Relaxed structures from a DFT study of N on O's site in a stack of monoclinic HfO2(010) between TiN(001) electrodes

They can include metastable forms and reference structures, such as a clean host or a free molecule. Learned potentials proposed many of the starting structures, and made any amorphous part.

A periodic cell (Hf56N61O111Ti60), relaxed in HSE06:
288
Lattice="10.59 0 0 3.6134 10.0883 0 0.1023 0.1834 29.9502" pbc="T T T"
N 10.02 4.46 0.021
Ti 3.868 5.809 0.031
Ti 10.345 6.552 0.021
Ti 8.611 9.069 0.045
N 6.537 9.458 0.048
N 9.369 0.215 0.099
Ti 7.332 0.633 0.078
N 5.259 1.063 0.097
Ti 3.256 1.34 0.059
Ti 9.638 2.337 0.119
Ti 5.679 3.155 0.101
Ti 12.019 4.111 0.11
Ti 7.994 4.88 0.068
N 5.914 5.282 0.064
N 12.374 6.132 0.059
Ti 6.233 7.383 0.074
N 10.67 8.636 0.11
Ti 4.432 9.791 0.105
Ti 12.652 8.225 0.214
N 3.221 1.478 2.099
Ti 1.171 1.897 2.123
N 9.701 2.342 2.138
Ti 7.647 2.76 2.149
N 5.591 3.171 2.121
Ti 3.53 3.61 2.086
N 1.478 4.002 2.131
Ti 10.028 4.454 2.124
N 7.961 4.858 2.122
Ti 5.909 5.28 2.138
N 3.852 5.689 2.115
N 10.328 6.535 2.141
N 6.228 7.361 2.132
Ti 4.185 7.773 2.1
N 8.574 9.052 2.143
N 4.463 9.885 2.14
Ti 9.38 0.254 2.177
N 7.33 0.65 2.151
Ti 5.264 1.048 2.184
Ti 12.372 6.088 2.17
Ti 8.273 6.963 2.153
N 12.689 8.214 2.16
Ti 10.601 8.624 2.204
Ti 6.542 9.451 2.156
N 9.378 0.223 4.243
N 5.272 1.063 4.246
Ti 3.208 1.488 4.227
N 1.161 1.897 4.208
Ti 9.694 2.327 4.213
N 7.64 2.748 4.241
Ti 5.591 3.188 4.184
N 3.534 3.576 4.215
Ti 1.468 4.013 4.207
N 10.008 4.428 4.249
N 5.902 5.259 4.227
N 8.267 6.947 4.248
N 4.156 7.778 4.231
N 6.518 9.464 4.244
Ti 4.448 9.866 4.235
Ti 7.344 0.658 4.285
Ti 7.961 4.84 4.259
Ti 3.852 5.679 4.261
N 12.379 6.104 4.253
Ti 10.319 6.516 4.306
Ti 6.199 7.35 4.256
Ti 12.694 8.208 4.261
N 10.629 8.637 4.269
Ti 8.58 9.03 4.259
Ti 9.389 0.22 6.33
Ti 5.26 1.082 6.298
N 3.208 1.472 6.327
Ti 1.176 1.911 6.272
N 9.685 2.319 6.317
Ti 7.607 2.75 6.319
Ti 3.526 3.551 6.325
N 1.478 3.987 6.324
N 7.944 4.839 6.348
Ti 5.888 5.242 6.33
N 3.839 5.665 6.329
N 10.319 6.522 6.349
N 6.206 7.346 6.339
Ti 4.16 7.757 6.332
N 12.688 8.203 6.331
N 4.464 9.876 6.326
N 7.326 0.645 6.372
N 5.574 3.16 6.368
Ti 10.017 4.415 6.383
Ti 12.369 6.086 6.353
Ti 8.272 6.941 6.356
Ti 10.602 8.631 6.364
N 8.572 9.052 6.359
Ti 6.528 9.454 6.353
Ti 10.291 6.548 8.349
Ti 7.301 0.742 8.425
N 5.264 1.061 8.422
Ti 3.201 1.494 8.383
N 1.155 1.893 8.352
Ti 9.721 2.223 8.356
N 7.609 2.749 8.413
N 3.493 3.536 8.45
Ti 1.486 3.891 8.366
Ti 7.854 4.773 8.383
Ti 3.905 5.613 8.356
Ti 6.173 7.323 8.381
N 4.15 7.755 8.4
Ti 12.765 8.28 8.353
Ti 8.568 9.111 8.385
Ti 4.436 9.896 8.363
N 9.39 0.215 8.495
N 9.992 4.396 8.517
N 5.889 5.241 8.504
N 12.387 6.104 8.503
N 8.294 6.939 8.517
N 6.504 9.441 8.541
Ti 5.54 3.131 8.602
N 10.603 8.631 8.562
O 9.726 2.265 10.413
O 12.578 8.249 10.431
O 7.54 0.607 10.484
O 3.076 1.37 10.47
O 12.039 4.136 10.53
O 7.961 4.991 10.537
O 3.794 5.417 10.475
O 10.377 6.423 10.508
O 6.38 7.302 10.483
O 8.533 8.978 10.488
O 4.401 9.814 10.547
O 5.285 3.366 10.574
Hf 9.915 4.175 10.665
Hf 12.584 6.211 10.65
Hf 6.344 9.489 10.73
Hf 10.633 8.876 10.924
Hf 8.341 6.966 10.993
Hf 9.526 0.345 11.089
Hf 3.331 3.148 11.292
Hf 5.736 5.275 11.363
O 4.788 6.801 12.448
O 9.656 7.815 12.472
N 11.951 9.262 12.709
O 9.998 1.334 12.828
O 9.706 4.23 12.764
O 4.322 4.355 12.782
O 12.366 6.223 12.775
O 7.394 6.413 12.774
O 6.576 9.173 12.798
O 4.159 1.759 12.884
O 6.849 3.972 12.852
O 1.996 3.391 12.974
Hf 5.904 7.409 13.849
Hf 11.127 7.543 13.787
Hf 10.884 2.919 13.867
Hf 5.455 2.985 13.888
Hf 8.209 4.966 14.102
Hf 2.905 5.116 14.138
Hf 3.846 0.249 14.281
Hf 9.182 0.154 14.354
O 5.621 1.202 14.844
O 9.851 6.197 14.816
O 4.543 6.193 14.982
O 10.819 1.317 15.119
O 9.469 3.743 15.343
O 6.001 8.904 15.333
O 4.179 3.744 15.376
O 6.843 3.87 15.383
O 1.524 3.967 15.357
O 7.134 6.404 15.399
O 12.426 6.474 15.417
O 11.308 8.867 15.363
O 3.31 8.953 15.446
O 8.556 9.002 15.43
O 8.112 1.272 15.629
O 2.851 1.288 15.65
Hf 1.161 0.118 16.42
Hf 6.438 0.12 16.371
Hf 5.563 5.202 16.427
Hf 10.818 5.251 16.359
Hf 7.388 8.019 16.837
Hf 2.874 2.941 16.886
Hf 8.179 2.915 16.853
Hf 12.685 8.007 16.858
O 6.468 1.855 17.518
O 5.685 6.91 17.528
O 10.957 6.921 17.514
O 1.232 1.856 17.586
O 4.321 4.302 17.893
O 9.612 4.308 17.852
O 3.524 9.345 17.941
O 8.819 9.343 17.929
O 1.667 4.342 17.958
O 6.969 4.31 17.974
O 6.184 9.351 17.952
O 11.463 9.356 17.964
O 8.327 6.864 18.236
O 3.844 1.863 18.322
O 9.119 1.859 18.316
O 3.021 6.867 18.259
Hf 5.56 2.914 19.013
Hf 10.839 2.938 18.991
Hf 4.724 7.946 19.009
Hf 10.014 7.956 19
Hf 3.815 0.137 19.445
Hf 2.96 5.178 19.449
Hf 8.253 5.162 19.439
Hf 9.096 0.147 19.455
O 5.53 1.201 20.148
O 10.802 1.212 20.113
O 4.673 6.227 20.117
O 9.966 6.234 20.12
O 1.536 3.795 20.469
O 6.836 3.774 20.491
O 9.465 3.783 20.544
O 11.268 8.842 20.49
O 5.974 8.853 20.458
O 4.185 3.797 20.577
O 3.328 8.837 20.554
O 8.631 8.835 20.569
O 2.883 1.185 20.918
O 7.288 6.242 20.86
O 12.624 6.25 20.91
O 8.168 1.181 20.966
Hf 6.441 0.146 21.629
Hf 1.13 0.184 21.585
Hf 5.617 5.162 21.604
Hf 10.902 5.169 21.581
Hf 7.32 7.936 21.999
Hf 12.637 7.967 22.025
Hf 2.902 2.878 22.056
Hf 8.231 2.882 22.113
O 1.173 1.888 22.707
O 5.598 6.899 22.715
O 6.484 1.815 22.847
O 10.947 6.858 22.754
O 9.617 4.35 23.029
O 3.452 9.413 23.049
O 1.751 4.284 23.113
O 4.326 4.294 23.124
O 6.946 4.267 23.116
O 11.413 9.321 23.125
O 6.13 9.353 23.078
O 8.737 9.356 23.111
O 8.267 6.868 23.428
O 3.751 1.847 23.614
O 9.275 1.849 23.565
O 2.97 6.972 23.569
Hf 10.883 3.063 24.228
Hf 9.939 7.913 24.181
Hf 4.704 8.124 24.159
Hf 5.466 2.909 24.287
Hf 3.008 5.235 24.565
Hf 8.161 5.17 24.617
Hf 7.348 10.085 24.636
Hf 12.605 10.129 24.664
O 5.193 1.253 25.547
O 11.872 4.833 25.493
O 9.369 3.802 25.642
O 6.795 3.91 25.627
O 9.604 6.365 25.602
O 4.69 6.586 25.551
O 8.555 8.73 25.614
O 11.139 8.898 25.576
O 5.859 9.071 25.621
O 0.907 1.891 25.683
O 3.297 8.892 25.683
O 7.967 1.347 25.809
O 4.145 3.991 25.75
Hf 9.985 10.146 26.652
Hf 6.001 5.424 26.925
Hf 10.513 4.864 27.06
Hf 4.56 8.144 27.215
Hf 7.885 2.865 27.256
Hf 8.462 7.265 27.255
Hf 1.125 1.829 27.68
Hf 3.687 3.746 27.817
O 8.087 5.061 27.761
O 6.404 7.353 27.775
O 3.151 1.819 27.857
O 9.843 2.804 27.917
O 5.803 3.52 27.922
O 1.608 4.029 27.92
O 4.101 5.917 27.883
O 10.341 6.641 27.966
O 8.888 9.142 28.016
O 4.468 9.981 27.97
O 7.292 1.081 28.095
N 4.236 7.981 29.798
N 1.246 2.048 29.929
N 7.766 2.961 29.928
N 3.649 3.781 29.922
N 8.38 7.137 29.917

A periodic cell (Hf56N61O111Ti60), relaxed in HSE06:
288
Lattice="10.59 0 0 3.6134 10.0883 0 0.1023 0.1834 29.9502" pbc="T T T"
N 10.016 4.465 0.036
Ti 3.862 5.814 0.032
Ti 10.341 6.56 0.021
Ti 8.609 9.073 0.038
N 9.367 0.223 0.103
Ti 7.325 0.648 0.085
N 5.255 1.071 0.101
Ti 3.254 1.349 0.064
Ti 9.637 2.344 0.121
Ti 5.674 3.166 0.099
Ti 12.017 4.116 0.113
Ti 7.989 4.881 0.071
N 5.912 5.288 0.074
N 12.369 6.14 0.063
Ti 6.233 7.39 0.079
N 10.665 8.642 0.113
N 6.534 9.466 0.054
Ti 4.424 9.798 0.108
Ti 12.647 8.228 0.22
N 3.214 1.487 2.103
Ti 1.168 1.911 2.127
N 9.694 2.35 2.139
N 5.585 3.182 2.132
Ti 3.528 3.622 2.091
N 1.472 4.011 2.137
Ti 10.022 4.464 2.135
N 7.954 4.868 2.131
Ti 5.902 5.29 2.139
N 3.846 5.698 2.122
N 10.321 6.543 2.145
N 6.221 7.369 2.14
Ti 4.182 7.777 2.114
N 8.568 9.06 2.144
N 4.458 9.893 2.14
Ti 9.373 0.262 2.181
N 7.323 0.659 2.153
Ti 5.253 1.059 2.187
Ti 7.639 2.777 2.157
Ti 12.366 6.094 2.17
Ti 8.261 6.968 2.154
N 12.683 8.221 2.163
Ti 10.593 8.63 2.208
Ti 6.539 9.456 2.161
N 9.368 0.235 4.243
N 5.263 1.072 4.247
Ti 3.201 1.503 4.226
N 1.152 1.91 4.211
Ti 9.683 2.338 4.218
N 7.633 2.757 4.245
Ti 5.58 3.198 4.219
N 3.523 3.591 4.22
Ti 1.461 4.028 4.215
N 5.891 5.272 4.241
N 4.148 7.789 4.238
N 6.509 9.474 4.247
Ti 4.438 9.878 4.234
Ti 7.334 0.667 4.271
N 9.998 4.439 4.255
Ti 7.95 4.852 4.269
Ti 3.842 5.689 4.27
N 12.369 6.115 4.261
Ti 10.308 6.528 4.314
N 8.257 6.958 4.256
Ti 6.193 7.357 4.263
Ti 12.681 8.216 4.26
N 10.619 8.646 4.27
Ti 8.573 9.043 4.268
Ti 9.379 0.229 6.323
Ti 5.246 1.075 6.298
N 3.196 1.487 6.328
Ti 1.16 1.926 6.274
N 9.676 2.332 6.322
Ti 7.609 2.756 6.319
Ti 3.502 3.573 6.335
N 1.463 4.006 6.329
N 3.827 5.681 6.343
N 6.192 7.363 6.35
Ti 4.147 7.775 6.335
N 12.674 8.216 6.332
N 4.45 9.891 6.322
N 7.314 0.655 6.371
N 5.562 3.17 6.369
Ti 10.008 4.431 6.386
N 7.932 4.849 6.355
Ti 5.877 5.269 6.365
Ti 12.359 6.105 6.371
N 10.305 6.537 6.364
Ti 8.252 6.956 6.372
Ti 10.591 8.642 6.355
N 8.556 9.059 6.363
Ti 6.508 9.465 6.353
N 1.14 1.917 8.346
Ti 7.296 0.733 8.441
N 5.249 1.062 8.415
Ti 3.18 1.523 8.378
Ti 9.698 2.242 8.366
N 7.604 2.752 8.413
Ti 1.487 3.915 8.369
Ti 7.852 4.788 8.38
Ti 3.898 5.645 8.376
Ti 10.257 6.576 8.373
Ti 6.155 7.339 8.402
N 4.131 7.781 8.394
Ti 12.737 8.294 8.356
Ti 8.561 9.121 8.389
Ti 4.416 9.92 8.363
N 9.372 0.233 8.482
Ti 5.526 3.114 8.484
N 3.482 3.566 8.466
N 9.98 4.417 8.53
N 12.376 6.122 8.517
N 8.258 6.953 8.545
N 10.587 8.64 8.54
N 6.49 9.464 8.536
N 5.882 5.243 8.583
O 9.722 2.281 10.414
O 12.564 8.273 10.435
O 7.53 0.578 10.46
O 3.049 1.417 10.469
O 12.047 4.162 10.548
O 10.345 6.48 10.53
O 8.502 8.972 10.499
O 4.388 9.884 10.464
O 5.259 3.258 10.559
O 7.949 5.014 10.553
O 3.861 5.561 10.566
O 6.25 7.341 10.556
Hf 9.927 4.194 10.692
Hf 12.584 6.237 10.652
Hf 6.32 9.543 10.707
Hf 10.593 8.852 10.982
Hf 9.504 0.331 11.092
Hf 8.223 7.007 11.09
Hf 5.871 5.019 11.189
Hf 3.302 3.156 11.343
O 9.519 7.726 12.54
O 4.383 4.475 12.748
O 6.694 9.227 12.738
N 11.77 9.235 12.695
O 9.864 1.369 12.816
O 6.91 3.851 12.774
O 9.695 4.292 12.752
O 12.394 6.237 12.786
O 6.997 6.376 12.761
O 4.12 1.828 12.902
O 1.968 3.416 12.989
O 3.925 8.738 13.143
Hf 5.447 7.788 13.743
Hf 11.072 7.487 13.792
Hf 10.816 2.879 13.877
Hf 5.491 2.994 13.865
Hf 8.131 5.028 14.09
Hf 2.858 5.047 14.157
Hf 13.024 9.985 14.232
Hf 3.917 0.243 14.278
O 5.704 1.19 14.771
O 4.587 6.208 14.78
O 9.851 6.151 14.827
O 10.966 1.203 15.005
O 9.453 3.707 15.303
O 6.839 3.847 15.32
O 11.407 8.771 15.346
O 6.067 8.891 15.289
O 4.181 3.776 15.353
O 1.502 3.886 15.378
O 8.632 8.987 15.407
O 7.248 6.317 15.537
O 12.462 6.385 15.46
O 8.272 1.148 15.633
O 2.954 1.246 15.705
O 3.407 8.886 15.673
Hf 10.155 10.178 16.31
Hf 5.599 5.236 16.368
Hf 10.818 5.207 16.37
Hf 1.212 0.11 16.479
Hf 8.212 2.827 16.794
Hf 7.448 7.972 16.8
Hf 2.903 2.935 16.881
Hf 12.7 7.96 16.909
O 6.48 1.827 17.444
O 5.656 6.93 17.468
O 10.939 6.883 17.515
O 1.228 1.858 17.566
O 9.621 4.27 17.839
O 4.345 4.298 17.865
O 6.977 4.288 17.927
O 6.232 9.328 17.932
O 8.868 9.324 17.903
O 1.684 4.325 17.972
O 11.494 9.324 17.968
O 3.571 9.361 18.054
O 9.121 1.846 18.335
O 3.854 1.866 18.336
O 3.036 6.849 18.304
O 8.314 6.866 18.274
Hf 5.592 2.904 18.966
Hf 10.849 2.926 19.002
Hf 4.759 7.93 19.018
Hf 10.027 7.944 19
Hf 3.859 0.12 19.422
Hf 8.263 5.131 19.412
Hf 9.131 0.125 19.461
Hf 2.989 5.147 19.455
O 5.583 1.18 20.107
O 10.827 1.208 20.127
O 4.711 6.199 20.11
O 9.986 6.206 20.109
O 6.01 8.837 20.448
O 1.558 3.773 20.478
O 6.859 3.755 20.464
O 9.484 3.765 20.541
O 11.297 8.823 20.491
O 4.216 3.77 20.569
O 3.364 8.817 20.594
O 8.661 8.823 20.567
O 2.922 1.158 20.919
O 7.32 6.212 20.864
O 12.655 6.225 20.922
O 8.199 1.161 20.985
Hf 6.465 0.138 21.617
Hf 1.159 0.166 21.585
Hf 5.644 5.138 21.593
Hf 10.919 5.16 21.574
Hf 2.925 2.858 22.045
Hf 7.344 7.915 21.986
Hf 12.659 7.953 22.026
Hf 8.253 2.869 22.105
O 1.198 1.868 22.71
O 5.618 6.882 22.707
O 6.494 1.806 22.837
O 10.963 6.843 22.754
O 9.637 4.338 23.028
O 1.771 4.263 23.115
O 4.345 4.278 23.118
O 6.967 4.251 23.11
O 6.154 9.331 23.073
O 8.76 9.345 23.107
O 11.433 9.308 23.128
O 3.477 9.408 23.068
O 8.286 6.859 23.429
O 3.769 1.835 23.616
O 9.292 1.84 23.566
O 2.99 6.961 23.575
Hf 10.899 3.049 24.219
Hf 9.96 7.907 24.175
Hf 4.727 8.106 24.15
Hf 5.483 2.897 24.279
Hf 3.018 5.218 24.554
Hf 8.176 5.162 24.609
Hf 7.369 10.073 24.625
Hf 12.625 10.118 24.661
O 5.211 1.244 25.545
O 11.885 4.826 25.492
O 9.378 3.795 25.642
O 6.803 3.909 25.625
O 9.618 6.356 25.603
O 4.713 6.579 25.552
O 8.574 8.722 25.614
O 11.156 8.89 25.579
O 5.873 9.068 25.618
O 0.905 1.882 25.689
O 3.31 8.878 25.689
O 7.983 1.339 25.811
O 4.153 3.985 25.753
Hf 10.001 10.14 26.651
Hf 6.007 5.425 26.919
Hf 10.521 4.867 27.047
Hf 7.892 2.864 27.248
Hf 8.466 7.263 27.247
Hf 4.575 8.152 27.2
Hf 1.126 1.832 27.679
Hf 3.688 3.753 27.812
O 8.088 5.06 27.765
O 6.412 7.351 27.779
O 3.151 1.826 27.867
O 9.845 2.807 27.924
O 5.804 3.525 27.928
O 1.608 4.033 27.926
O 4.106 5.922 27.888
O 10.341 6.639 27.971
O 8.89 9.143 28.016
O 4.472 9.982 27.975
O 7.292 1.087 28.097
N 4.233 7.987 29.814
N 1.24 2.054 29.934
N 7.762 2.968 29.937
N 3.646 3.789 29.926
N 8.378 7.144 29.926

A periodic cell (Hf56N61O111Ti60), relaxed in HSE06:
288
Lattice="10.59 0 0 3.6134 10.0883 0 0.1023 0.1834 29.9502" pbc="T T T"
Ti 3.265 1.34 0.05
N 10.024 4.463 0.033
Ti 3.869 5.817 0.018
Ti 10.348 6.559 0.012
Ti 8.622 9.069 0.032
N 9.375 0.223 0.1
Ti 7.335 0.64 0.072
N 5.259 1.068 0.1
Ti 9.639 2.345 0.116
Ti 5.684 3.171 0.096
Ti 12.027 4.117 0.107
Ti 7.999 4.881 0.059
N 5.92 5.288 0.075
N 12.381 6.139 0.058
Ti 6.242 7.386 0.075
N 10.674 8.642 0.097
N 6.539 9.467 0.05
Ti 4.428 9.797 0.103
Ti 12.655 8.227 0.217
N 7.328 0.662 2.139
N 3.222 1.489 2.093
Ti 1.176 1.911 2.122
N 9.704 2.35 2.132
Ti 7.649 2.78 2.15
N 5.592 3.183 2.122
Ti 3.533 3.624 2.091
N 1.481 4.008 2.133
Ti 10.032 4.465 2.133
N 7.962 4.867 2.124
Ti 5.908 5.289 2.143
N 3.856 5.696 2.115
N 10.329 6.543 2.136
Ti 8.266 6.96 2.148
N 6.231 7.367 2.133
Ti 4.195 7.777 2.117
N 8.575 9.059 2.135
N 4.465 9.894 2.135
Ti 9.382 0.265 2.183
Ti 5.262 1.066 2.183
Ti 12.38 6.085 2.168
N 12.693 8.219 2.153
Ti 10.595 8.63 2.201
Ti 6.548 9.455 2.16
N 9.376 0.232 4.231
N 5.271 1.074 4.244
Ti 3.209 1.502 4.233
N 1.157 1.91 4.208
Ti 9.69 2.335 4.204
N 7.639 2.759 4.247
Ti 5.586 3.196 4.195
N 3.533 3.59 4.222
Ti 1.47 4.026 4.213
N 5.9 5.274 4.24
N 8.268 6.957 4.249
Ti 6.203 7.361 4.245
N 4.153 7.79 4.235
Ti 12.687 8.212 4.23
N 10.632 8.644 4.247
N 6.517 9.474 4.242
Ti 4.444 9.879 4.231
Ti 7.339 0.666 4.256
N 10.007 4.438 4.25
Ti 7.959 4.857 4.269
Ti 3.846 5.687 4.278
N 12.379 6.115 4.251
Ti 10.325 6.528 4.291
Ti 8.586 9.044 4.251
Ti 9.389 0.237 6.289
Ti 5.256 1.099 6.294
N 3.206 1.488 6.333
Ti 1.169 1.919 6.275
N 9.675 2.327 6.329
Ti 7.604 2.771 6.325
Ti 3.519 3.562 6.336
N 1.472 4.006 6.332
Ti 12.365 6.105 6.346
N 10.318 6.531 6.349
Ti 4.164 7.781 6.327
N 12.687 8.211 6.337
Ti 10.609 8.643 6.305
N 8.569 9.069 6.348
Ti 6.509 9.471 6.341
N 4.455 9.887 6.318
N 7.32 0.66 6.358
N 5.565 3.179 6.378
Ti 9.995 4.405 6.375
N 7.939 4.849 6.36
Ti 5.896 5.256 6.352
N 3.837 5.678 6.36
Ti 8.266 6.95 6.369
N 6.203 7.361 6.351
N 1.139 1.908 8.342
N 9.367 0.221 8.431
N 5.267 1.073 8.419
Ti 3.193 1.497 8.389
Ti 9.7 2.223 8.405
N 7.599 2.764 8.392
Ti 1.454 3.941 8.375
Ti 7.878 4.802 8.399
Ti 3.846 5.663 8.404
Ti 10.359 6.589 8.351
Ti 6.176 7.357 8.403
N 4.157 7.774 8.377
Ti 12.694 8.291 8.411
N 10.615 8.642 8.393
Ti 8.615 9.12 8.36
Ti 4.397 9.911 8.365
Ti 7.317 0.677 8.455
N 3.475 3.548 8.471
N 9.975 4.392 8.52
N 5.88 5.27 8.54
N 12.375 6.134 8.499
N 8.313 6.979 8.514
N 6.492 9.46 8.516
Ti 5.536 3.134 8.618
O 7.505 0.638 10.431
O 3.147 1.371 10.442
O 9.719 2.206 10.401
O 12.692 8.269 10.426
O 4.337 9.919 10.423
O 5.286 3.328 10.534
O 11.999 4.183 10.494
O 3.736 5.458 10.508
O 6.437 7.353 10.49
O 8.482 9.123 10.528
O 7.942 5.048 10.553
O 10.382 6.347 10.552
Hf 9.887 4.125 10.747
Hf 12.494 6.35 10.844
Hf 8.471 7.07 10.834
Hf 6.219 9.529 10.753
Hf 9.386 0.152 11.203
Hf 3.176 3.238 11.181
Hf 5.75 5.255 11.266
Hf 6.045 0.19 11.734
O 5.197 6.66 12.546
O 4.811 1.472 12.715
O 1.87 2.722 12.682
O 4.163 4.142 12.797
O 9.772 4.168 12.769
O 12.559 6.087 12.806
O 8.611 6.731 12.833
O 6.261 9.392 12.794
N 11.195 9.424 12.8
O 9.464 1.412 12.881
O 6.781 4.304 12.888
O 3.37 9.047 12.866
Hf 10.852 2.71 13.793
Hf 4.826 8.063 13.79
Hf 5.513 3.034 13.925
Hf 10.006 8.055 13.87
Hf 8.349 5.078 14.141
Hf 7.543 10.158 14.247
Hf 2.935 5.164 14.262
Hf 12.733 9.997 14.27
O 9.948 6.21 14.944
O 10.836 1.077 14.981
O 4.524 6.258 14.984
O 5.518 1.254 15.067
O 1.559 3.83 15.205
O 9.51 3.72 15.338
O 6.087 8.84 15.314
O 4.244 3.758 15.384
O 6.88 3.773 15.356
O 8.692 8.807 15.352
O 11.316 8.771 15.405
O 3.414 8.74 15.465
O 2.902 1.219 15.639
O 7.308 6.249 15.594
O 8.199 1.174 15.706
O 12.608 6.232 15.752
Hf 6.517 0.156 16.433
Hf 5.633 5.215 16.374
Hf 10.91 5.173 16.359
Hf 4.825 10.173 16.424
Hf 2.93 2.877 16.84
Hf 8.232 2.892 16.826
Hf 7.399 7.904 16.834
Hf 12.682 7.917 16.888
O 1.232 1.829 17.519
O 5.68 6.891 17.523
O 6.553 1.827 17.596
O 10.951 6.858 17.566
O 1.72 4.261 17.945
O 4.365 4.283 17.889
O 9.652 4.272 17.877
O 3.536 9.329 17.939
O 8.826 9.309 17.886
O 7.003 4.293 17.967
O 6.198 9.31 17.957
O 11.47 9.315 18.011
O 3.873 1.835 18.311
O 9.162 1.836 18.33
O 8.313 6.86 18.321
O 3.022 6.871 18.361
Hf 5.592 2.913 19.002
Hf 10.877 2.901 18.979
Hf 4.74 7.93 19.015
Hf 10.03 7.925 19.004
Hf 9.128 0.122 19.441
Hf 3.002 5.135 19.433
Hf 8.289 5.119 19.435
Hf 7.458 10.194 19.423
O 5.552 1.179 20.145
O 10.852 1.178 20.101
O 4.723 6.192 20.114
O 9.996 6.204 20.14
O 6.872 3.744 20.497
O 1.571 3.765 20.47
O 6.002 8.822 20.468
O 11.291 8.806 20.517
O 9.506 3.744 20.561
O 4.22 3.766 20.586
O 3.359 8.816 20.566
O 8.654 8.819 20.57
O 2.912 1.155 20.915
O 7.331 6.198 20.89
O 12.67 6.202 20.938
O 8.2 1.152 20.974
Hf 1.158 0.157 21.576
Hf 5.646 5.139 21.596
Hf 10.934 5.143 21.575
Hf 10.076 10.216 21.612
Hf 2.929 2.85 22.038
Hf 7.348 7.91 21.985
Hf 12.656 7.939 22.01
Hf 8.258 2.859 22.1
O 1.197 1.86 22.708
O 5.62 6.876 22.718
O 10.975 6.826 22.768
O 6.51 1.791 22.85
O 9.641 4.331 23.043
O 1.778 4.248 23.123
O 6.972 4.238 23.122
O 4.353 4.272 23.127
O 6.156 9.328 23.081
O 8.764 9.339 23.112
O 11.433 9.293 23.136
O 3.475 9.395 23.054
O 8.29 6.857 23.44
O 3.78 1.827 23.612
O 9.301 1.827 23.571
O 2.996 6.957 23.58
Hf 4.729 8.102 24.137
Hf 10.905 3.034 24.211
Hf 9.969 7.898 24.172
Hf 5.496 2.888 24.27
Hf 3.026 5.214 24.545
Hf 8.187 5.151 24.601
Hf 7.379 10.068 24.618
Hf 12.621 10.108 24.649
O 5.212 1.241 25.55
O 11.898 4.834 25.498
O 6.811 3.906 25.63
O 9.625 6.347 25.608
O 4.725 6.583 25.557
O 8.579 8.717 25.617
O 11.159 8.881 25.587
O 5.878 9.062 25.626
O 0.939 1.891 25.692
O 9.385 3.784 25.652
O 3.316 8.883 25.683
O 7.984 1.331 25.81
O 4.166 3.993 25.762
Hf 10.004 10.134 26.647
Hf 6.012 5.421 26.914
Hf 10.534 4.87 27.035
Hf 7.902 2.861 27.237
Hf 8.471 7.257 27.238
Hf 4.599 8.169 27.169
Hf 1.132 1.835 27.676
Hf 3.697 3.752 27.802
O 8.092 5.057 27.773
O 6.42 7.346 27.785
O 3.16 1.823 27.884
O 9.853 2.797 27.928
O 5.809 3.523 27.934
O 1.617 4.029 27.929
O 4.113 5.914 27.898
O 10.348 6.637 27.972
O 8.891 9.14 28.018
O 4.475 9.985 27.978
O 7.295 1.086 28.098
N 4.241 7.987 29.822
N 1.25 2.052 29.939
N 7.77 2.967 29.934
N 3.655 3.791 29.925
N 8.387 7.141 29.924
